Relaxed structures: amorphous As19Ge6S75

A learned potential made each cell by melting and quenching, and DFT then relaxed it at 0 K.

A cell of the glass, with its volume free (As18Ge6S73), relaxed in r2SCAN+rVV10:
97
Lattice="13.7969 0 0 0 13.7969 0 0 0 13.7969" pbc="T T T"
As 8.522 3.413 0.305
S 13.023 7.39 0.397
S 5.688 7.444 0.628
S 4.384 5.86 0.808
S 4.238 11.899 0.833
S 3.628 9.951 0.931
S 9.358 1.417 0.961
As 0.096 9.369 1.093
S 11.887 10.165 1.814
S 5.063 8.84 1.974
S 7.209 3.885 2.168
S 5.976 0.845 2.291
As 2.435 3.498 2.353
S 1.076 12.108 2.471
S 0.514 2.338 2.625
S 11.749 13.771 2.818
S 9.533 6.998 2.965
S 1.037 8.612 3.045
Ge 12.717 11.811 3.093
S 7.245 2.13 3.221
S 4.274 0.738 3.535
As 2.17 10.474 3.54
S 2.015 5.167 3.814
S 10.451 2.698 3.935
S 3.786 2.632 3.99
S 12.615 5.11 4.37
S 6.512 7.05 4.378
As 10.813 8.247 4.419
S 9.722 10.307 4.441
S 8.932 13.573 4.474
S 0.496 2.088 4.64
As 8.58 5.955 4.726
As 10.97 0.649 4.874
S 12.708 11.011 5.22
S 11.102 4.082 5.279
As 0.66 4.228 5.385
S 0.915 10.887 5.65
S 6.885 11.077 5.908
S 3.704 8.634 5.965
S 1.718 12.713 5.986
Ge 5.371 7.137 6.25
S 9.792 7.244 6.176
S 6.254 2.458 6.498
As 9.007 10.335 6.62
As 8.217 13.626 6.629
S 8.076 3.196 6.925
S 0.595 7.152 7.026
S 4.112 5.487 7.106
S 9.381 1.635 7.498
Ge 2.766 7.265 7.461
S 9.829 12.281 7.454
S 6.85 8.041 7.665
S 5.813 11.109 7.721
S 4.778 12.812 7.875
S 11.752 9.411 8.017
S 5.185 2.196 8.281
As 1.325 12.961 8.344
As 13.132 4.144 8.371
S 12.879 13.04 8.444
S 0.078 6.254 8.813
S 0.916 2.657 9.039
S 9.317 5.466 9.01
S 1.418 10.806 8.951
S 5.832 0.453 9.07
Ge 12.912 10.854 9.059
S 3.101 7.996 9.586
S 8.913 8.815 9.742
As 7.029 7.456 9.853
As 10.574 7.073 10.072
S 4.077 6.402 10.435
S 12.402 4.256 10.548
S 8.118 12.129 10.527
As 13.465 2.315 10.978
As 9.185 4.39 11.045
S 5.979 9.101 11.116
S 3.2 13.727 11.079
S 12.447 10.956 11.306
S 4.226 11.974 11.309
S 10.209 0.702 11.404
Ge 7.897 10.143 11.413
S 6.92 4.423 11.501
S 1.281 13.259 11.636
S 2.842 5.366 11.679
S 11.706 9.144 11.79
S 9.783 6.348 12.062
S 13.274 7.812 12.213
As 8.522 13.413 12.431
S 1.215 2.723 12.644
S 6.913 2.69 12.611
S 5.412 12.154 12.965
Ge 11.136 1.582 13.284
S 11.798 3.585 13.306
S 2.721 6.338 13.492
S 9.813 11.8 13.486
As 1.082 0.694 13.576
S 8.511 10.229 13.567
S 12.709 13.753 13.63

A cell of the glass, with its volume free (As20Ge6S77), relaxed in r2SCAN+rVV10:
103
Lattice="13.9645 0 0 0 13.9645 0 0 0 13.9645" pbc="T T T"
S 2.48 2.288 0.126
As 2.05 0.05 0.194
Ge 9.372 1.409 0.221
S 8.179 3.4 0.191
S 8.402 13.535 0.407
S 0.103 7.672 0.534
S 1.079 9.48 0.787
S 13.46 10.752 0.779
S 11.017 5.483 1.128
S 6.355 10.993 1.406
S 4.516 4.489 1.72
S 10.9 1.872 1.941
S 5.344 6.253 2.014
S 8.021 3.803 2.178
S 10.786 7.166 2.207
S 3.634 7.517 2.36
Ge 12.907 7.973 2.448
S 4.544 10.76 2.402
As 10.231 3.833 2.527
S 12.467 10.204 2.525
S 6.089 0.979 2.622
S 0.261 5.012 2.744
S 4.171 1.633 3.054
S 0.026 3.037 3.229
S 13.296 13.826 3.331
S 4.437 9.011 3.475
S 4.275 3.546 3.666
S 8.39 9.254 3.79
S 8.305 12.739 3.793
S 1.785 11.333 3.938
As 6.141 13.331 4.232
S 0.193 7.906 4.311
S 11.83 12.961 4.371
S 10.613 4.248 4.628
As 1.325 13.461 4.571
As 1.142 5.879 4.678
As 8.557 7.313 4.902
Ge 12.706 3.36 5.037
Ge 8.261 11.002 5.19
S 10.962 0.553 5.548
S 11.145 9.509 5.717
As 0.701 10.57 5.76
S 6.578 0.54 6.129
S 6.788 4.165 6.243
S 13.617 5.003 6.205
S 6.297 10.89 6.225
S 5.794 5.977 6.331
S 10.406 7.713 6.274
S 12.534 1.543 6.364
S 0.52 12.74 6.533
S 9.993 10.951 6.637
S 7.194 7.414 6.721
S 2.544 1.824 6.87
S 2.502 9.662 6.918
S 3.775 12.601 7.077
S 3.054 3.795 7.201
S 1.782 7.814 7.433
As 6.022 12.798 7.503
S 9.488 2.717 7.576
As 7.878 4.198 8.253
As 13.764 8.347 8.512
S 1.719 4.508 8.587
Ge 2.467 1.037 8.984
S 3.178 12.861 9.008
S 8.713 13.535 8.963
As 9.895 1.484 9.445
S 6.728 2.713 9.492
S 0.305 1.004 9.561
S 10.867 9.818 9.638
S 0.515 10.224 9.623
S 11.216 5.286 9.75
As 3.393 4.443 10.149
S 8.157 7.289 10.069
S 0.074 6.866 10.201
S 7.315 10.737 10.15
S 12.268 3.602 10.262
S 4.467 7.924 10.447
S 3.644 2.183 10.487
S 12.187 12.932 10.499
Ge 8.931 9.297 10.634
S 8.31 2.558 10.77
S 3.678 9.784 10.796
S 12.14 6.708 10.922
As 8.162 12.691 11.035
As 0.435 13.221 11.011
S 6.093 13.667 11.106
S 1.67 9.68 11.228
As 11.738 9.847 11.737
S 5.986 5.335 11.973
S 2.268 4.938 12.064
S 11.352 12.092 12.128
As 7.984 6.448 12.214
As 1.192 2.914 12.33
As 11.527 3.607 12.423
S 3.235 13.122 12.447
S 10.836 1.43 12.472
As 4.871 7.201 12.611
S 9.75 9.271 12.728
S 0.046 0.112 13.099
S 6.874 8.144 13.21
As 5.423 13.382 13.246
S 5.919 11.14 13.392
S 13.44 3.745 13.604

A cell of the glass, with its volume free (As18Ge6S73), relaxed in r2SCAN+rVV10:
97
Lattice="13.7412 0 0 0 13.7412 0 0 0 13.7412" pbc="T T T"
S 3.12 9.07 0.055
S 6.764 7.802 0.291
As 10.843 4.324 0.389
Ge 3.363 2.209 0.55
S 1.05 6.734 0.89
S 13.35 9.971 0.855
S 2.973 12.561 0.961
As 3.33 7.044 1.068
S 4.391 0.312 1.188
As 5.404 4.231 1.28
Ge 8.234 6.529 1.342
S 10.144 7.597 1.672
S 8.969 12.735 1.746
S 6.52 2.444 2.085
S 3.286 3.826 2.125
S 11.205 4.281 2.711
S 0.06 9.802 2.84
S 2.871 11.778 2.845
As 10.528 0.298 2.898
S 8.437 11.183 2.965
S 3.721 8.036 3.068
As 10.656 10.578 3.101
As 0.635 12.001 3.121
S 7.53 5.536 3.262
Ge 10.663 6.317 3.456
S 0.747 1.304 3.763
As 5.303 1.832 3.94
S 6.321 13.564 3.924
S 9.36 1.728 4.18
As 0.813 3.512 4.313
S 11.145 12.432 4.343
As 3.461 6.279 4.457
S 11.996 7.686 4.649
S 5.51 10.161 4.613
S 8.811 6.213 4.709
S 7.061 8.831 4.674
S 1.277 6.798 5.01
S 10.708 9.229 5.008
S 0.618 11.886 5.391
As 7.848 0.61 5.46
S 1.43 8.738 5.64
Ge 1.302 0.247 5.676
S 6.593 2.49 5.73
S 12.844 3.762 5.78
S 2.34 3.401 6.011
S 3.514 0.267 6.155
S 4.45 7.116 6.288
As 5.996 11.6 6.305
S 3.749 11.955 6.47
S 7.843 9.236 6.637
Ge 2.657 7.955 7.352
S 10.682 13.484 7.419
S 0.301 0.991 7.533
As 0.565 3.259 7.46
S 6.26 9.752 7.748
S 10.139 11.643 8.028
S 1.182 6.373 8.122
S 8.644 3.145 8.495
S 10.994 6.978 8.707
S 0.881 11.861 8.71
S 4.673 4.529 8.752
S 3.366 9.329 8.929
S 7.728 1.409 9
S 11.743 5.098 8.955
S 5.993 6.098 8.977
S 11.171 0.513 9.284
S 8.527 12.028 9.275
S 4.01 13.398 9.487
S 12.177 8.274 9.733
As 1.362 9.948 9.864
S 8.845 4.331 10.157
S 1.401 6.428 10.155
As 9.216 0.22 10.336
As 1.889 13.056 10.335
Ge 3.226 5.096 10.381
S 2.375 3 10.586
S 10.849 4.27 10.621
S 6.298 6.058 10.998
S 4.684 0.501 11.24
S 9.097 8.136 11.248
S 11.463 10.913 11.208
S 2.284 11.141 11.542
S 4.415 6.568 11.626
S 6.28 9.97 11.669
As 11.243 8.719 11.814
S 6.34 13.238 11.888
S 1.066 3.307 12.168
S 11.755 1.25 12.642
As 8.085 9.331 12.887
S 5.743 11.527 12.884
S 10.742 11.867 12.91
S 4.829 3.312 13.016
As 0.961 8.587 13.347
S 1.385 1.682 13.376
S 10.182 2.158 13.644
S 12.185 13.2 13.556
S 8.656 4.782 13.731

A cell of the glass, with its volume free (As20Ge6S77), relaxed in r2SCAN+rVV10:
103
Lattice="14.0228 0 0 0 14.0228 0 0 0 14.0228" pbc="T T T"
As 0.603 3.831 0.119
As 13.941 7.407 0.14
S 4.794 8.487 0.131
S 7.641 4.635 0.396
S 2.808 4.165 0.589
S 8.214 10.919 0.736
Ge 10.838 0.495 1.033
S 11.816 7.372 0.969
S 2.004 9.995 1.11
Ge 9.427 3.572 1.243
S 8.565 9.005 1.339
As 2.955 2.047 1.417
Ge 11.855 5.224 1.498
S 3.21 8.428 1.536
S 8.921 1.46 1.676
S 5.208 1.985 1.708
S 4.993 11.795 1.747
S 12.709 1.446 1.807
S 10.87 12.487 1.981
S 1.62 13.198 2.029
S 13.962 4.793 2.081
S 8.856 12.148 2.233
As 2.936 11.441 2.617
As 6.807 8.66 2.808
S 10.353 4.579 3.015
S 7.727 6.576 3.047
As 5.894 5.336 3.553
Ge 5.405 2.128 3.914
S 0.771 7.713 3.947
S 1.33 13.994 3.915
As 12.159 1.206 4.007
As 2.327 6.113 4.238
S 7.109 3.543 4.266
S 10.639 7.946 4.284
S 13.504 13.459 4.571
S 4.088 7.579 4.685
S 7.528 9.583 4.74
S 13.485 2.934 4.763
S 5.689 0.225 5.029
S 3.509 2.719 4.957
S 8.607 13.181 5.415
S 5.317 6.211 5.575
As 8.81 7.904 5.628
As 11.728 9.209 5.84
S 10.562 12.747 6.061
As 3.791 0.821 6.231
As 0.93 7.892 6.263
S 1.661 5.725 6.371
S 4.33 11.251 6.635
S 13.14 2.493 6.721
S 0.692 11.262 6.701
S 12.855 7.512 6.943
S 9.905 9.235 7.148
As 8.34 0.578 7.152
S 10.633 0.348 7.357
S 8.52 4.533 7.38
S 0.847 1.73 7.539
As 5.522 3.613 7.639
S 13.389 12.33 7.78
As 10.758 4.607 7.887
S 5.607 10.27 7.964
Ge 2.56 11.061 8.011
S 4.63 8.499 8.13
S 4.567 1.632 8.2
S 7.337 12.931 8.404
S 12.354 10.704 8.728
S 7.466 3.481 8.859
S 4.305 4.921 9.043
S 13.91 4.817 9.077
S 7.81 7.355 9.148
S 2.871 9.064 9.077
S 10.826 2.903 9.329
As 1.276 3.068 9.433
S 10.983 6.34 9.397
S 2.598 12.681 9.544
S 10.897 11.587 9.796
S 6.611 13.887 10.079
As 9.044 5.911 10.513
S 7.169 8.754 10.51
As 12.455 3.994 10.633
S 0.907 12.144 10.589
As 5.652 5.341 10.802
S 13.869 2.206 10.964
S 8.924 9.124 11.463
S 1.019 9.009 11.592
As 7.39 12.526 11.718
S 3.836 6.324 11.775
S 11.524 11.603 11.784
S 5.736 3.331 12.025
S 1.495 10.937 12.143
S 5.622 11.086 12.066
S 12.275 13.453 12.188
S 9.171 7.253 12.31
S 13.196 8.617 12.397
S 7.656 3.532 12.61
S 10.696 0.598 12.806
S 0.153 5.576 12.788
S 3.132 1.374 13.25
S 2.921 13.384 13.152
S 6.659 13.949 13.355
S 4.887 6.578 13.556
Ge 4.969 12.531 13.633
S 11.097 3.979 13.804

A cell of the glass, with its volume free (As18Ge6S73), relaxed in r2SCAN+rVV10:
97
Lattice="13.8448 0 0 0 13.8448 0 0 0 13.8448" pbc="T T T"
S 8.144 12.883 0.046
As 13.01 5.742 0.055
S 4.759 9.536 0.245
S 7.445 7.251 0.263
Ge 5.211 7.392 0.429
S 6.089 3.893 0.457
S 9.615 4.287 0.507
S 12.385 7.906 0.49
S 1.287 5.93 0.992
S 12.859 1.97 1.053
S 1.527 10.372 1.057
Ge 7.736 5.247 1.173
S 6.907 2.203 1.401
As 2.219 13.625 1.512
S 10.769 7.794 1.73
S 10.744 12.577 1.661
S 5.41 0.909 1.782
S 0.78 11.965 2.092
S 4.586 6.34 2.319
As 9.997 3.025 2.401
S 12.236 3.396 2.416
S 1.285 1.093 3.144
S 7.453 11.642 3.112
S 11.754 13.665 3.164
S 2.621 2.637 3.28
S 7.725 5.229 3.445
As 3.185 7.827 3.355
As 11.87 6.953 3.549
S 4.506 9.625 3.616
Ge 4.526 1.514 3.796
S 8.147 13.458 3.759
S 9.671 4.743 3.884
S 13.199 8.747 4.159
S 6.305 8.87 4.333
S 11.639 12.328 4.703
S 6.015 2.736 4.967
S 3.98 13.533 4.959
S 10.324 7.539 5.08
As 6.646 10.967 5.12
S 0.357 4.417 5.342
S 3.528 6.682 5.293
Ge 9.502 12.678 5.391
As 11.782 9.111 5.873
S 10.139 1.978 6.078
S 8.682 10.751 6.175
As 2.367 3.709 6.342
As 12.436 1.716 6.408
S 2.163 7.768 6.402
S 12.685 3.995 6.621
As 5.601 13.825 6.56
S 5.296 2.213 6.824
S 9.377 0.337 7.033
As 7.386 6.572 7.146
S 1.536 1.783 7.231
S 7.951 4.416 7.36
S 13.007 7.941 7.459
S 4.308 10.068 7.574
S 3.075 11.8 7.731
S 3.157 8.486 8.054
S 9.083 7.647 8.177
S 2.327 4.694 8.364
S 4.372 13.153 8.435
As 11.499 11.647 8.621
S 12.185 1.231 8.667
S 13.089 13.278 8.941
S 5.971 6.387 8.984
As 0.973 2.971 9.103
S 12.076 8.479 9.187
Ge 7.614 4.089 9.565
S 8.29 11.19 9.727
S 7.286 0.819 9.91
S 8.834 2.177 9.873
S 12.831 10.266 9.851
S 9.898 12.461 10.046
S 5.543 3.416 10.237
S 6.49 7.909 10.186
S 2.225 1.565 10.412
As 8.742 7.537 10.398
S 8.868 5.373 10.934
S 6.053 1.702 11.265
S 1.258 5.203 11.322
S 7.815 10.594 11.616
S 13.521 6.404 11.794
As 4.025 9.629 11.888
S 1.927 8.822 12.098
S 3.267 11.757 12.147
As 11.102 0.304 12.379
As 1.322 2.227 12.384
S 4.362 6.294 12.514
S 6.816 12.176 12.507
As 1.215 10.904 12.678
S 11.986 2.329 13.061
Ge 2.558 5.165 13.197
S 9.059 0.763 13.274
S 1.146 0.153 13.355
S 3.194 3.03 13.402
S 11.853 12.531 13.837

A cell of the glass, with its volume free (As20Ge6S77), relaxed in r2SCAN+rVV10:
103
Lattice="14.0697 0 0 0 14.0697 0 0 0 14.0697" pbc="T T T"
S 12.419 8.541 0.059
As 5.429 2.653 0.17
S 3.556 1.378 0.389
As 11.951 2.488 0.583
S 11.971 5.596 0.705
S 5.294 12.585 0.849
S 4.515 4.616 0.894
Ge 1.158 11.186 0.935
S 8.634 3.972 1.149
As 9.108 9.125 1.114
S 12.011 0.296 1.283
As 7.544 5.99 1.432
S 1.245 6.617 1.717
S 1.496 13.267 1.847
S 9.47 12.099 1.851
As 4.506 0.249 2.113
S 6.228 1.751 2.089
S 4.72 11.106 2.128
S 7.061 8.838 2.311
As 9.244 0.205 2.447
S 1.504 2.8 2.403
Ge 13.436 5.61 2.403
S 0.982 9.847 2.767
S 13.714 3.415 2.99
S 11.39 0.51 3.221
S 8.786 3.603 3.185
S 6.366 10.539 3.194
S 1.746 12.708 3.832
S 10.58 4.179 3.895
S 10.562 6.325 3.906
S 4.371 6.302 4.034
S 0.244 11.346 3.982
S 2.665 2.821 4.134
S 7.919 13.47 4.148
S 12.54 6.609 4.245
S 9.344 9.4 4.775
S 7.377 1.068 5.181
As 3.407 7.847 5.426
As 1.114 1.833 5.483
S 7.854 6.372 5.5
As 7.381 8.625 5.61
Ge 5.73 5.832 5.746
S 1.472 6.821 6.05
S 10.482 1.122 6.194
As 4.189 0.003 6.287
S 5.714 3.702 6.526
S 0.367 3.699 6.591
As 2.332 4.812 6.75
As 10.003 9.925 6.885
S 11.434 8.177 7.15
S 0.668 9.799 7.141
S 3.45 12.087 7.128
As 8.458 0.942 7.204
S 2.496 1.231 7.172
S 4.748 7.252 7.187
S 5.265 11.139 7.201
S 8.495 12.778 7.543
S 8.024 9.144 7.739
S 11.735 1.396 7.831
S 7.183 4.042 7.91
S 11.073 4.694 8.06
S 5.39 0.516 8.177
Ge 6.454 12.624 8.445
As 0.289 11.559 8.53
As 1.583 8.679 8.894
S 10.888 2.77 9.011
S 2.418 5.125 9.021
S 9.616 5.604 9.108
Ge 12.14 8.828 9.169
S 12.246 11.059 9.292
As 1.415 3.187 9.61
S 13.855 7.53 9.715
S 6.24 4.334 9.769
S 1.544 10.603 10.126
S 4.586 8.577 10.434
S 6.661 12.202 10.626
S 13.599 0.444 10.69
S 13.759 4.2 10.693
S 10.496 8.412 10.667
S 2.799 0.559 10.825
S 10.512 6.371 10.821
S 7.26 3.214 11.091
As 8.066 13.962 11.057
S 6.328 1.365 11.249
S 2.81 2.542 11.354
S 6.219 8.391 11.621
S 3.218 7.631 11.672
S 1.149 13.825 11.744
Ge 13.105 2.381 11.807
S 11.006 2.425 12.519
S 12.955 10.043 12.792
As 13.095 6.643 13.12
S 5.597 9.585 13.161
S 8.738 10.269 13.278
S 8.089 13.704 13.295
S 2.57 10.692 13.373
As 3.561 8.663 13.704
As 9.817 12.252 13.691
S 14.063 2.377 13.805
S 1.162 6.111 13.81
S 5.842 5.84 13.998
S 8.742 7.205 14.017
S 13.219 11.619 14.052
